Relaxed crystal structures

K2Ti5Se8 (P2/m), relaxed in r2SCAN:
{"group": "P2/m", "cell": {"a": 6.61, "b": 3.73, "c": 13.691, "beta": 99.45}, "sites": [["Ti", "1a", 0, 0, 0], ["Ti", "2m", 0.0977, 0, 0.217], ["Ti", "2n", 0.5377, 0.5, 0.2188], ["Se", "2m", 0.3678, 0, 0.1022], ["Se", "2n", 0.8698, 0.5, 0.1106], ["Se", "2m", 0.7702, 0, 0.3169], ["Se", "2n", 0.2715, 0.5, 0.333], ["K", "1g", 0.5, 0, 0.5], ["K", "1f", 0, 0.5, 0.5]]}

K2Ti5Te8 (P2/m), relaxed in r2SCAN:
{"group": "P2/m", "cell": {"a": 7.151, "b": 4.002, "c": 14.751, "beta": 99.19}, "sites": [["Ti", "1a", 0, 0, 0], ["Ti", "2m", 0.1063, 0, 0.2147], ["Ti", "2n", 0.5352, 0.5, 0.2181], ["Te", "2m", 0.372, 0, 0.0986], ["Te", "2n", 0.8691, 0.5, 0.1132], ["Te", "2m", 0.7736, 0, 0.3153], ["Te", "2n", 0.2718, 0.5, 0.3346], ["K", "1g", 0.5, 0, 0.5], ["K", "1f", 0, 0.5, 0.5]]}

K2Ti5Se8 (Pm), relaxed in r2SCAN:
{"group": "Pm", "cell": {"a": 6.577, "b": 3.737, "c": 13.716, "beta": 99.24}, "sites": [["K", "1a", 0, 0, 0], ["K", "1b", 0.4875, 0.5, 0.0002], ["Ti", "1a", 0.2425, 0, 0.7241], ["Ti", "1a", 0.515, 0, 0.5156], ["Ti", "1a", 0.7804, 0, 0.2846], ["Ti", "1b", 0.2282, 0.5, 0.2802], ["Ti", "1b", 0.7178, 0.5, 0.7085], ["Se", "1a", 0.1335, 0, 0.395], ["Se", "1a", 0.3891, 0, 0.1794], ["Se", "1a", 0.6093, 0, 0.8266], ["Se", "1a", 0.8719, 0, 0.6109], ["Se", "1b", 0.0993, 0.5, 0.826], ["Se", "1b", 0.3502, 0.5, 0.6072], ["Se", "1b", 0.6095, 0.5, 0.3892], ["Se", "1b", 0.878, 0.5, 0.1691]]}

Na2Ti5Se8 (Cm), relaxed in r2SCAN:
{"group": "Cm", "cell": {"a": 12.932, "b": 7.445, "c": 7.805, "beta": 123.13}, "sites": [["Na", "4b", 0, 0.2354, 0], ["Ti", "2a", 0.2385, 0, 0.0007], ["Ti", "2a", 0.2454, 0, 0.4996], ["Ti", "2a", 0.7306, 0, 0.5012], ["Ti", "4b", 0.0047, 0.2728, 0.504], ["Se", "2a", 0.0091, 0, 0.2919], ["Se", "2a", 0.4892, 0, 0.7312], ["Se", "2a", 0.4928, 0, 0.249], ["Se", "2a", 0.9878, 0, 0.71], ["Se", "4b", 0.2399, 0.2488, 0.7422], ["Se", "4b", 0.2603, 0.2491, 0.2776]]}

Li2Ti5Se8 (C2/m), relaxed in r2SCAN:
{"group": "C2/m", "cell": {"a": 12.65, "b": 7.352, "c": 8.928, "beta": 135.52}, "sites": [["Ti", "2a", 0, 0, 0], ["Ti", "4i", 0.2398, 0, 0.501], ["Ti", "4h", 0, 0.2167, 0.5], ["Li", "4e", 0.25, 0.25, 0], ["Se", "4i", 0.3027, 0, 0.2752], ["Se", "4i", 0.7815, 0, 0.2367], ["Se", "8j", 0.0447, 0.2496, 0.255]]}

Li2Ti5Se8 (Cm), relaxed in r2SCAN:
{"group": "Cm", "cell": {"a": 12.709, "b": 7.371, "c": 7.536, "beta": 124.37}, "sites": [["Li", "4b", 0, 0.2242, 0], ["Ti", "2a", 0.2532, 0, 0.0531], ["Ti", "2a", 0.2463, 0, 0.4962], ["Ti", "2a", 0.7333, 0, 0.5266], ["Ti", "4b", 0.005, 0.2784, 0.5049], ["Se", "2a", 0.0036, 0, 0.2777], ["Se", "2a", 0.4958, 0, 0.7534], ["Se", "2a", 0.4969, 0, 0.2391], ["Se", "2a", 0.9966, 0, 0.7366], ["Se", "4b", 0.2471, 0.241, 0.7645], ["Se", "4b", 0.2557, 0.2608, 0.278]]}

K2Ti5Te8 (P2/m), relaxed in r2SCAN:
{"group": "P2/m", "cell": {"a": 7.094, "b": 4.088, "c": 14.971, "beta": 99.97}, "sites": [["K", "1a", 0, 0, 0], ["K", "1e", 0.5, 0.5, 0], ["Ti", "1f", 0, 0.5, 0.5], ["Ti", "2m", 0.2292, 0, 0.7184], ["Ti", "2n", 0.2668, 0.5, 0.2748], ["Te", "2m", 0.1379, 0, 0.3915], ["Te", "2m", 0.396, 0, 0.1708], ["Te", "2n", 0.1053, 0.5, 0.829], ["Te", "2n", 0.3628, 0.5, 0.6124]]}

K2Ti5Te8 (Pm), relaxed in r2SCAN:
{"group": "Pm", "cell": {"a": 7.069, "b": 4.068, "c": 14.89, "beta": 99.03}, "sites": [["Ti", "1a", 0, 0, 0.002], ["Te", "1a", 0.7369, 0, 0.1235], ["Te", "1b", 0.2309, 0.5, 0.1056], ["Ti", "1a", 0.3969, 0, 0.2257], ["Ti", "1b", 0.9595, 0.5, 0.2233], ["Te", "1a", 0.1299, 0, 0.3419], ["Te", "1b", 0.6277, 0.5, 0.3224], ["K", "1a", 0.8317, 0, 0.4997], ["K", "1b", 0.3684, 0.5, 0.5095], ["Te", "1a", 0.3256, 0, 0.9019], ["Te", "1b", 0.8097, 0.5, 0.8904], ["Ti", "1a", 0.982, 0, 0.7853], ["Ti", "1b", 0.4086, 0.5, 0.7846], ["Te", "1a", 0.5834, 0, 0.6889], ["Te", "1b", 0.0657, 0.5, 0.667]]}
